Relaxed structures: R-3m RbLaO2(10-14) on Pnma Bi2S3(100)

3 cells of RbLaO2(10-14) on 2 of Bi2S3(100), with [20-2-1] along [010]; the film is strained by +2.4% and −0.6% in the plane and −0.6% along its normal. The learned potential PET-MAD placed the film on the substrate, for up to three pairs of terminations. DFT then relaxed up to 6 Å on each side of the interface, with the rest of the substrate held and the rest of the film rigid, and the same atoms of each slab alone.

The interface (32 Bi, 21 La, 42 O, 21 Rb and 48 S atoms), relaxed in r2SCAN+rVV10:
164
Lattice="7.9724 0 0 0 11.1017 0 0 0 56" pbc="T T F"
S 0.989 2.112 7.592
S 4.975 2.112 7.592
Bi 2.981 0.486 8.35
Bi 6.967 0.486 8.35
S 2.98 5.05 8.55
S 6.966 5.05 8.55
S 0.99 9.658 9.571
S 4.976 9.658 9.571
Bi 0.987 3.841 9.764
Bi 4.973 3.841 9.764
Bi 2.984 7.551 10.338
Bi 6.97 7.551 10.338
S 2.982 1.465 10.694
S 6.968 1.465 10.694
S 0.989 6.193 11.52
S 4.975 6.193 11.52
Bi 0.99 10.809 11.925
Bi 4.976 10.809 11.925
S 2.984 9.006 12.569
S 6.97 9.006 12.569
S 0.997 3.408 13.384
S 4.983 3.408 13.384
Bi 2.99 5.189 13.997
Bi 6.976 5.189 13.997
S 2.99 0.631 14.434
S 6.976 0.631 14.434
S 0.997 6.979 15.265
S 4.983 6.979 15.265
Bi 0.997 1.936 15.656
Bi 4.983 1.936 15.656
Bi 2.99 9.166 15.988
Bi 6.976 9.166 15.988
S 2.99 4.123 16.379
S 6.976 4.123 16.379
S 0.997 10.471 17.21
S 4.983 10.471 17.21
Bi 0.997 5.913 17.647
Bi 4.983 5.913 17.647
S 2.99 7.694 18.26
S 6.976 7.694 18.26
S 0.997 2.143 19.073
S 4.983 2.143 19.073
Bi 2.99 0.362 19.686
Bi 6.976 0.362 19.686
S 2.99 4.92 20.123
S 6.976 4.92 20.123
S 0.997 9.674 20.955
S 4.983 9.674 20.955
Bi 0.997 3.615 21.346
Bi 4.983 3.615 21.346
Bi 2.99 7.487 21.677
Bi 6.976 7.487 21.677
S 2.99 1.428 22.068
S 6.976 1.428 22.068
S 0.997 6.182 22.9
S 4.983 6.182 22.9
Bi 0.997 10.739 23.337
Bi 4.983 10.739 23.337
S 2.99 8.958 23.95
S 6.976 8.958 23.95
S 4.88 3.51 24.738
S 0.857 3.505 24.79
Bi 6.858 5.329 25.448
Bi 2.721 5.4 25.469
S 2.842 0.679 25.766
S 6.904 0.677 25.753
S 0.892 7.037 26.581
S 4.848 7.066 26.611
Bi 4.863 2.103 26.897
Bi 0.9 2.025 26.975
Bi 6.879 9.447 27.339
Bi 2.826 9.346 27.381
S 2.905 4.071 27.834
S 6.819 4.107 27.843
S 0.864 10.594 28.715
S 4.875 10.561 28.659
Bi 4.881 6.043 28.951
Bi 0.867 5.887 29.348
S 6.864 7.71 29.52
S 2.864 7.731 29.57
O 0.707 5.371 31.447
Rb 3.055 3.158 31.631
Rb 3.068 10.5 31.614
O 0.563 1.665 32.154
La 7.014 3.398 32.216
La 7.117 10.844 32.211
O 5.47 1.669 32.427
La 7.113 7.26 32.422
O 0.604 9.054 32.42
O 5.522 5.342 32.474
Rb 3.134 7.028 32.487
O 5.518 8.965 32.599
O 6.896 3.477 34.55
O 6.833 10.918 34.605
Rb 1.303 1.556 34.828
La 5.196 1.598 34.843
O 6.904 7.115 34.759
Rb 1.315 5.221 34.946
La 5.255 5.288 34.92
La 5.264 9.045 34.947
Rb 1.305 9.095 35.005
O 3.639 3.48 35.142
O 3.67 7.142 35.184
O 3.673 10.86 35.167
O 5.056 1.615 37.374
O 5.056 5.316 37.374
O 5.056 9.016 37.374
Rb 7.427 3.449 37.601
La 3.445 3.454 37.599
Rb 7.427 7.149 37.601
La 3.445 7.154 37.599
Rb 7.427 10.85 37.601
La 3.445 10.855 37.599
O 1.827 1.591 37.823
O 1.827 5.291 37.823
O 1.827 8.992 37.823
O 3.233 3.466 40.045
O 3.233 7.166 40.045
O 3.233 10.867 40.045
La 1.622 1.603 40.27
Rb 5.604 1.599 40.272
La 1.622 5.304 40.27
Rb 5.604 5.299 40.272
La 1.622 9.004 40.27
Rb 5.604 9 40.272
O 0.004 3.441 40.495
O 0.004 7.141 40.495
O 0.004 10.842 40.495
O 1.41 1.615 42.716
O 1.41 5.316 42.716
O 1.41 9.016 42.716
Rb 3.782 3.449 42.943
La 7.771 3.454 42.941
Rb 3.782 7.149 42.943
La 7.771 7.154 42.941
Rb 3.782 10.85 42.943
La 7.771 10.855 42.941
O 6.154 1.591 43.166
O 6.154 5.291 43.166
O 6.154 8.992 43.166
O 7.575 3.449 45.392
O 7.575 7.149 45.392
O 7.575 10.85 45.392
Rb 1.933 1.597 45.575
La 5.99 1.599 45.644
Rb 1.933 5.298 45.575
La 5.99 5.299 45.644
Rb 1.933 8.998 45.575
La 5.99 9 45.644
O 4.35 3.446 45.847
O 4.35 7.147 45.847
O 4.35 10.847 45.847
O 5.729 1.6 48.007
O 5.729 5.301 48.007
O 5.729 9.001 48.007
La 4.049 3.445 48.175
La 4.049 7.146 48.175
La 4.049 10.847 48.175
O 2.583 1.603 48.281
O 2.583 5.303 48.281
O 2.583 9.004 48.281
Rb 0.133 3.451 48.461
Rb 0.133 7.151 48.461
Rb 0.133 10.852 48.461

The strained slab of R-3m RbLaO2(10-14) alone (21 La, 42 O and 21 Rb atoms), relaxed in r2SCAN+rVV10:
84
Lattice="7.9724 0 0 0 11.1017 0 0 0 30.24" pbc="T T F"
Rb 3.154 3.452 6.976
Rb 3.154 7.152 6.976
Rb 3.154 10.853 6.976
O 0.702 1.603 7.099
O 0.702 5.304 7.099
O 0.702 9.005 7.099
La 7.2 3.454 7.211
La 7.2 7.154 7.211
La 7.2 10.855 7.211
O 5.541 1.603 7.364
O 5.541 5.303 7.364
O 5.541 9.004 7.364
O 6.918 3.453 9.527
O 6.918 7.154 9.527
O 6.918 10.855 9.527
Rb 1.334 1.602 9.815
La 5.272 1.603 9.751
Rb 1.334 5.302 9.815
La 5.272 5.303 9.751
Rb 1.334 9.003 9.815
La 5.272 9.004 9.751
O 3.691 3.453 9.981
O 3.691 7.153 9.981
O 3.691 10.854 9.981
O 5.094 1.61 12.222
O 5.094 5.31 12.222
O 5.094 9.011 12.222
La 3.483 3.448 12.447
Rb 7.466 3.443 12.449
La 3.483 7.149 12.447
Rb 7.466 7.144 12.449
La 3.483 10.849 12.447
Rb 7.466 10.845 12.449
O 1.865 1.585 12.672
O 1.865 5.286 12.672
O 1.865 8.986 12.672
O 3.271 3.46 14.894
O 3.271 7.161 14.894
O 3.271 10.861 14.894
La 1.66 1.598 15.118
Rb 5.643 1.593 15.121
La 1.66 5.298 15.118
Rb 5.643 5.294 15.121
La 1.66 8.999 15.118
Rb 5.643 8.994 15.121
O 0.042 3.435 15.343
O 0.042 7.136 15.343
O 0.042 10.836 15.343
O 1.448 1.61 17.565
O 1.448 5.31 17.565
O 1.448 9.011 17.565
Rb 3.82 3.443 17.792
La 7.809 3.448 17.79
Rb 3.82 7.144 17.792
La 7.809 7.149 17.79
Rb 3.82 10.845 17.792
La 7.809 10.849 17.79
O 6.192 1.585 18.014
O 6.192 5.286 18.014
O 6.192 8.986 18.014
O 7.614 3.443 20.24
O 7.614 7.144 20.24
O 7.614 10.844 20.24
Rb 1.971 1.592 20.423
Rb 1.971 5.292 20.423
Rb 1.971 8.993 20.423
La 6.028 1.593 20.492
La 6.028 5.294 20.492
La 6.028 8.994 20.492
O 4.388 3.44 20.695
O 4.388 7.141 20.695
O 4.388 10.842 20.695
O 5.768 1.595 22.856
O 5.768 5.295 22.856
O 5.768 8.996 22.856
La 4.087 3.44 23.023
La 4.087 7.141 23.023
La 4.087 10.841 23.023
O 2.621 1.597 23.129
O 2.621 5.298 23.129
O 2.621 8.999 23.129
Rb 0.171 3.445 23.309
Rb 0.171 7.146 23.309
Rb 0.171 10.846 23.309
